Relaxed structures: Im-3m Na(110) on R-3m B13C2(0001)

7 cells of Na(110) on 3 of B13C2(0001), with [1-10] along [11-20]; the film is strained by +0.1% and −4.6% in the plane and +1.2% along its normal. The learned potential PET-MAD placed the film on the substrate, for up to three pairs of terminations. DFT then relaxed up to 6 Å on each side of the interface, with the rest of the substrate held and the rest of the film rigid, and the same atoms of each slab alone.

The interface (B117C18Na28), relaxed in r2SCAN+rVV10:
163
Lattice="5.6441 0 0 -2.822 14.6638 0 0 0 34.56" pbc="T T F"
B 0.816 2.796 6.52
B 4.83 2.797 6.52
B 0.001 4.207 6.532
B 2.007 7.685 6.52
B 3.638 7.684 6.52
B 2.823 9.095 6.532
B -0.815 12.573 6.52
B 0.816 12.572 6.52
B 0.001 13.983 6.532
C -0.001 0.007 7.319
C 2.821 4.895 7.319
C -0.001 9.783 7.319
B 0.001 1.542 7.426
B 1.492 4.125 7.43
B 4.153 4.125 7.433
B 2.823 6.43 7.426
B -1.33 9.013 7.43
B 1.331 9.014 7.433
B 0.001 11.318 7.426
B -1.491 13.901 7.433
B 1.492 13.901 7.43
B 2.821 0.084 8.071
B 1.478 2.41 8.058
B 4.166 2.413 8.059
B -0.001 4.972 8.071
B -1.344 7.298 8.058
B 1.344 7.3 8.059
B 2.821 9.86 8.071
B -1.478 12.188 8.059
B 1.478 12.186 8.058
C 2.823 1.639 8.385
C 0.001 6.527 8.385
C 2.823 11.415 8.385
B 0 2.2 9.116
B 0.917 3.79 9.119
B 4.726 3.792 9.118
B 2.823 7.088 9.116
B 1.904 8.679 9.118
B 3.739 8.678 9.119
B 0 11.976 9.116
B -0.918 13.567 9.118
B 0.917 13.566 9.119
B 2.822 1.653 9.828
B 0 6.542 9.828
B 2.822 11.429 9.828
B 0 1.054 10.437
B 1.911 4.362 10.438
B 3.735 4.363 10.436
B 2.822 5.942 10.437
B -0.911 9.25 10.438
B 0.913 9.251 10.436
B 0 10.83 10.437
B -1.91 14.139 10.436
B 1.911 14.137 10.438
C 2.822 1.629 11.243
C 0 6.517 11.243
C 2.822 11.405 11.243
B 1.454 0.839 11.519
B 4.19 0.839 11.519
B 2.822 3.209 11.519
B 1.368 5.728 11.519
B 4.276 5.728 11.519
B 0 8.097 11.519
B -1.454 10.615 11.519
B 1.454 10.615 11.519
B 2.822 12.985 11.519
B 0 1.679 12.12
B 1.368 4.048 12.12
B 4.276 4.048 12.12
B 2.822 6.567 12.12
B -1.454 8.936 12.12
B 1.454 8.936 12.12
B 0 11.455 12.12
B -1.368 13.824 12.12
B 1.368 13.824 12.12
C 0 3.259 12.396
C 2.822 8.147 12.396
C 0 13.034 12.396
B 0.906 0.514 13.167
B 4.751 0.529 13.203
B 2.837 3.842 13.206
B 1.931 5.415 13.204
B 3.73 5.407 13.166
B 0 8.732 13.207
B -0.919 10.294 13.169
B 0.877 10.306 13.201
B 2.81 13.616 13.206
B -0.054 3.218 13.817
B 2.761 8.093 13.814
B 0.024 12.983 13.818
B 1.954 1.1 14.452
B 3.754 1.052 14.515
B 2.802 2.699 14.515
B 0.922 5.941 14.517
B -0.875 5.991 14.456
B -0.034 7.585 14.523
B 1.859 10.836 14.517
B -1.991 10.867 14.45
B 2.809 12.474 14.518
C -0.055 3.2 15.266
C 2.754 8.081 15.259
C 0.006 12.967 15.268
B 1.346 2.462 15.512
B 0.007 4.787 15.514
B 4.146 7.339 15.525
B 2.749 9.666 15.509
B -1.387 12.217 15.529
B 0.017 14.556 15.517
B 4.241 2.422 15.645
B 1.404 7.327 15.649
B 1.367 12.205 15.642
B 1.323 0.729 15.993
B 4.137 5.612 15.996
B -1.387 10.49 16.001
B 4.281 0.696 16.267
B 2.767 3.309 16.272
B 1.451 5.604 16.276
B -0.103 8.191 16.288
B 1.306 10.48 16.271
B 2.86 13.069 16.275
C 2.837 4.865 16.665
C -0.096 9.754 16.658
C -2.794 14.639 16.653
B 2.713 0.521 17.171
B 3.508 1.997 17.155
B 1.828 2.051 17.162
B -0.106 5.406 17.174
B -0.996 6.905 17.16
B 0.702 6.915 17.176
B 2.864 10.266 17.169
B -1.921 11.782 17.168
B 2.041 11.79 17.207
B 1.071 0.615 17.692
B 3.911 5.481 17.707
B -1.166 10.368 17.707
Na -0.274 3.078 18.291
Na -0.123 12.891 18.278
Na 3.399 8.144 18.875
Na 0.973 9.787 18.97
Na 1.797 5.204 19.057
Na 2.468 13.774 19.105
Na 2.466 1.574 19.698
Na -0.965 5.603 21.241
Na 4.917 1.513 22.136
Na -0.969 9.79 22.113
Na 1.923 11.86 22.127
Na 1.81 7.653 22.227
Na -0.812 13.951 22.278
Na 1.961 3.702 22.442
Na 1.941 1.465 25.248
Na 4.763 3.56 25.248
Na 1.941 5.655 25.248
Na -0.881 7.75 25.248
Na 1.941 9.845 25.248
Na -0.881 11.94 25.248
Na 1.941 14.034 25.248
Na 4.77 1.465 28.179
Na 1.948 3.56 28.179
Na -0.874 5.655 28.179
Na 1.948 7.75 28.179
Na -0.874 9.845 28.179
Na 1.948 11.94 28.179
Na -0.874 14.034 28.179

The strained slab of Im-3m Na(110) alone (Na28), relaxed in r2SCAN+rVV10:
28
Lattice="5.6441 0 0 -2.822 14.6638 0 0 0 22.4" pbc="T T F"
Na 1.91 1.572 6.816
Na 4.731 3.67 6.786
Na 1.908 5.768 6.811
Na -0.911 7.86 6.793
Na 1.911 9.951 6.812
Na -0.909 12.048 6.795
Na 1.907 14.142 6.789
Na 4.728 1.575 9.718
Na 1.903 3.669 9.726
Na -0.919 5.764 9.713
Na 1.903 7.859 9.73
Na -0.918 9.954 9.719
Na 1.906 12.054 9.719
Na -0.915 14.135 9.725
Na 1.908 1.575 12.683
Na 4.73 3.67 12.683
Na 1.908 5.765 12.683
Na -0.914 7.86 12.683
Na 1.908 9.954 12.683
Na -0.914 12.049 12.683
Na 1.908 14.144 12.683
Na 4.737 1.575 15.614
Na 1.915 3.67 15.614
Na -0.907 5.765 15.614
Na 1.915 7.859 15.614
Na -0.907 9.954 15.614
Na 1.915 12.049 15.614
Na -0.907 14.144 15.614

The interface (B117C18Na28), relaxed in r2SCAN+rVV10:
163
Lattice="5.6441 0 0 -2.822 14.6638 0 0 0 34.56" pbc="T T F"
C 2.825 4.881 6.553
C 0.003 9.769 6.553
C -2.819 14.657 6.553
B 0.002 1.476 6.872
B 1.543 4.139 6.874
B 4.11 4.137 6.865
B 2.825 6.364 6.872
B -1.279 9.027 6.874
B 1.288 9.025 6.865
B 0.002 11.252 6.872
B -1.534 13.913 6.865
B 1.543 13.915 6.874
B 2.824 0.022 7.329
C 2.826 1.62 7.346
B 1.439 2.423 7.333
B 4.212 2.425 7.327
B 0.002 4.91 7.329
C 0.004 6.508 7.346
B -1.383 7.311 7.333
B 1.39 7.313 7.327
B 2.824 9.798 7.329
C 2.826 11.396 7.346
B -1.432 12.201 7.327
B 1.439 12.198 7.333
B -0.001 2.237 8.384
B 0.88 3.76 8.384
B 4.763 3.76 8.383
B 2.821 7.125 8.384
B 1.941 8.648 8.383
B 3.702 8.648 8.384
B -0.001 12.013 8.384
B -0.881 13.536 8.383
B 0.88 13.536 8.384
B 2.814 1.642 8.816
B -0.008 6.53 8.816
B 2.814 11.418 8.816
B 0.001 1.02 9.616
B 1.938 4.378 9.614
B 3.711 4.378 9.613
B 2.823 5.908 9.616
B -0.884 9.266 9.614
B 0.889 9.266 9.613
B 0.001 10.796 9.616
B -1.933 14.154 9.613
B 1.938 14.154 9.614
C 2.821 1.63 10.283
C -0.001 6.518 10.283
C 2.821 11.406 10.283
B 1.454 0.839 10.658
B 4.19 0.839 10.658
B 2.822 3.209 10.658
B 1.368 5.728 10.658
B 4.276 5.728 10.658
B 0 8.097 10.658
B -1.454 10.615 10.658
B 1.454 10.615 10.658
B 2.822 12.985 10.658
B 0 1.679 11.258
B 1.368 4.048 11.258
B 4.276 4.048 11.258
B 2.822 6.567 11.258
B -1.454 8.936 11.258
B 1.454 8.936 11.258
B 0 11.455 11.258
B -1.368 13.824 11.258
B 1.368 13.824 11.258
C 0 3.259 11.534
C 2.822 8.147 11.534
C 0 13.034 11.534
B 0.893 0.515 12.327
B 4.751 0.515 12.327
B 2.822 3.857 12.327
B 1.929 5.403 12.327
B 3.715 5.403 12.327
B 0 8.745 12.327
B -0.893 10.291 12.327
B 0.893 10.291 12.327
B 2.822 13.633 12.327
B 0 3.259 12.971
B 2.822 8.147 12.971
B 0 13.034 12.971
B 3.693 1.097 13.613
B 2.777 2.684 13.62
B -0.861 5.982 13.618
B 0.059 7.57 13.624
B -1.92 10.882 13.62
B 2.812 12.456 13.62
B 1.843 1.103 13.657
B 0.991 5.988 13.66
B 1.874 10.862 13.651
C -0.033 3.279 14.414
C 2.879 8.164 14.415
C 0.009 13.053 14.415
B 4.229 2.471 14.643
B 1.311 2.464 14.718
B 0.07 4.865 14.687
B 1.531 7.348 14.722
B -1.387 7.359 14.652
B 2.801 9.752 14.683
B 1.367 12.217 14.682
B -1.357 12.266 14.683
B -0.062 14.643 14.684
B 4.217 0.819 15.28
B 2.785 3.308 15.289
B 4.264 5.705 15.289
B 0.066 8.195 15.293
B -1.372 10.598 15.29
B 2.827 13.082 15.285
B 1.279 0.788 15.401
B 1.558 5.673 15.41
B 1.334 10.553 15.398
C 2.942 4.861 15.785
C -0.057 9.748 15.784
C 2.712 14.642 15.778
B 3.653 2.177 16.312
B -0.806 7.07 16.32
B 2.786 0.665 16.36
B 1.875 2.186 16.411
B 0.05 5.548 16.373
B 0.968 7.075 16.42
B 2.874 10.438 16.369
B 1.997 11.95 16.362
B -1.877 11.972 16.364
B 3.982 4.292 16.733
B -1.126 9.204 16.727
B 1.714 14.03 16.736
B 4.794 2.845 17.333
B 3.716 7.748 17.346
B -0.694 12.652 17.425
B 0.933 12.656 17.439
B 0.116 14.063 17.428
B 0.758 2.914 17.525
B -0.103 4.289 17.473
B 2.102 7.811 17.518
B 2.968 9.187 17.485
Na 0.609 0.375 18.2
Na 2.244 5.277 18.201
Na 0.637 10.159 18.185
Na 3.016 1.947 18.896
Na -0.201 6.706 18.926
Na 3.142 11.579 18.964
Na 0.291 13.341 20.057
Na 2.849 8.397 20.318
Na 0.111 3.3 20.359
Na 2.955 4.921 22.072
Na 0.106 10.718 22.132
Na 3.012 13.391 22.241
Na 2.881 1.21 22.341
Na 0.141 7.074 22.366
Na 0.12 0.807 25.216
Na 2.943 2.902 25.216
Na 0.12 4.997 25.216
Na 2.943 7.092 25.216
Na 0.12 9.186 25.216
Na 2.943 11.281 25.216
Na 0.12 13.376 25.216
Na 2.949 0.807 28.147
Na 0.127 2.902 28.147
Na 2.949 4.997 28.147
Na 0.127 7.091 28.147
Na 2.949 9.186 28.147
Na 0.127 11.281 28.147
Na 2.949 13.376 28.147

The interface (B117C18Na28), relaxed in r2SCAN+rVV10:
163
Lattice="5.6441 0 0 -2.822 14.6638 0 0 0 35.84" pbc="T T F"
B 3.818 4.305 6.894
B 0.996 9.193 6.894
B -1.826 14.081 6.894
B 0.608 2.909 7.419
B 4.588 2.873 7.357
B -0.195 4.368 7.352
B 1.766 7.761 7.357
B 3.43 7.797 7.419
B 2.627 9.256 7.352
B -1.056 12.649 7.357
B 0.608 12.685 7.419
B -0.195 14.144 7.352
C 5.623 0.011 7.877
C 2.801 4.899 7.877
C -0.021 9.787 7.877
B -0.121 1.576 8.23
B 1.394 4.205 8.233
B 2.701 6.464 8.23
B -1.428 9.093 8.233
B -0.121 11.352 8.23
B 1.394 13.981 8.233
B 4.093 4.153 8.598
B 1.271 9.041 8.598
B -1.551 13.929 8.598
B 1.381 2.46 8.862
B 4.203 7.348 8.862
B 1.381 12.236 8.862
B 2.794 0.115 9.019
B 4.121 2.409 9.019
B -0.028 5.003 9.019
B 1.299 7.297 9.019
B 2.794 9.891 9.019
B -1.524 12.185 9.019
C 2.718 1.69 9.262
C -0.104 6.577 9.262
C 2.718 11.465 9.262
B -0.035 2.196 9.982
B 0.902 3.821 9.982
B 2.787 7.084 9.982
B 3.724 8.709 9.982
B -0.035 11.972 9.982
B 0.902 13.597 9.982
B 4.749 3.775 10.085
B 1.927 8.663 10.085
B -0.895 13.551 10.085
B 2.723 1.7 10.705
B -0.099 6.588 10.705
B 2.723 11.475 10.705
B 0 1.031 11.329
B 1.929 4.372 11.329
B 3.715 4.372 11.329
B 2.822 5.919 11.329
B -0.893 9.26 11.329
B 0.893 9.26 11.329
B 0 10.807 11.329
B -1.929 14.148 11.329
B 1.929 14.148 11.329
C 2.822 1.629 12.121
C 0 6.517 12.121
C 2.822 11.405 12.121
B 1.454 0.839 12.397
B 4.19 0.839 12.397
B 2.822 3.209 12.397
B 1.368 5.728 12.397
B 4.276 5.728 12.397
B 0 8.097 12.397
B -1.454 10.615 12.397
B 1.454 10.615 12.397
B 2.822 12.985 12.397
B 0 1.679 12.998
B 1.368 4.048 12.998
B 4.276 4.048 12.998
B 2.822 6.567 12.998
B -1.454 8.936 12.998
B 1.454 8.936 12.998
B 0 11.455 12.998
B -1.368 13.824 12.998
B 1.368 13.824 12.998
C 0 3.259 13.274
C 2.822 8.147 13.274
C 0 13.034 13.274
B 0.901 0.52 14.078
B 4.737 0.521 14.075
B 2.82 3.847 14.068
B 1.917 5.41 14.067
B 3.721 5.41 14.07
B -0.002 8.736 14.074
B -0.905 10.298 14.068
B 0.899 10.297 14.071
B 2.82 13.625 14.076
B -0.004 3.268 14.684
B 2.82 8.15 14.693
B -0.003 13.06 14.698
B 1.917 1.112 15.388
B 3.724 1.112 15.389
B 2.821 2.663 15.359
B -0.899 6.002 15.365
B 0.896 6.002 15.365
B -0.001 7.561 15.378
B -1.928 10.89 15.369
B 1.924 10.89 15.368
B 2.821 12.447 15.38
C -0.003 3.265 16.126
C 2.82 8.141 16.143
C -0.002 13.052 16.156
B 1.342 2.493 16.435
B 4.297 2.492 16.437
B -0.002 4.815 16.43
B 1.466 7.365 16.449
B 4.174 7.365 16.448
B 2.82 9.699 16.446
B -1.357 12.257 16.446
B 1.353 12.257 16.445
B -0.002 14.617 16.478
B 2.82 3.374 17.029
B 1.327 0.792 17.094
B 4.312 0.791 17.094
B 1.489 5.657 17.053
B 4.151 5.656 17.054
B -0.002 8.23 17.071
B -1.33 10.535 17.056
B 1.325 10.535 17.054
B 2.82 13.133 17.089
C 5.641 0.008 17.25
C 2.82 4.903 17.151
C -0.003 9.768 17.181
B 1.985 2.178 18.016
B 3.652 2.178 18.015
B -0.002 5.53 17.994
B -0.837 6.982 18.039
B 0.832 6.982 18.04
B 2.819 10.422 18.037
B -1.985 11.867 18.029
B 1.982 11.866 18.027
B 2.819 0.749 18.059
Na -0.002 13.14 18.941
Na 2.818 8.094 19.308
Na -0.002 1.283 19.491
Na 2.756 4.442 19.536
Na 0 9.908 19.612
Na -0.033 6.213 20.597
Na 2.822 12.104 20.572
Na 2.816 1.402 21.246
Na -0.001 3.52 22.936
Na -0.001 12.194 22.951
Na 2.816 5.864 23.064
Na 2.82 9.907 23.088
Na 2.821 14.454 23.191
Na -0.003 8.109 23.279
Na -0.003 1.699 26.143
Na 2.82 3.794 26.143
Na -0.003 5.888 26.143
Na 2.82 7.983 26.143
Na -0.002 10.078 26.143
Na 2.82 12.173 26.143
Na -0.003 14.268 26.143
Na 2.826 1.699 29.075
Na 0.004 3.793 29.075
Na 2.826 5.888 29.075
Na 0.004 7.983 29.075
Na 2.827 10.078 29.075
Na 0.004 12.173 29.075
Na 2.826 14.268 29.075
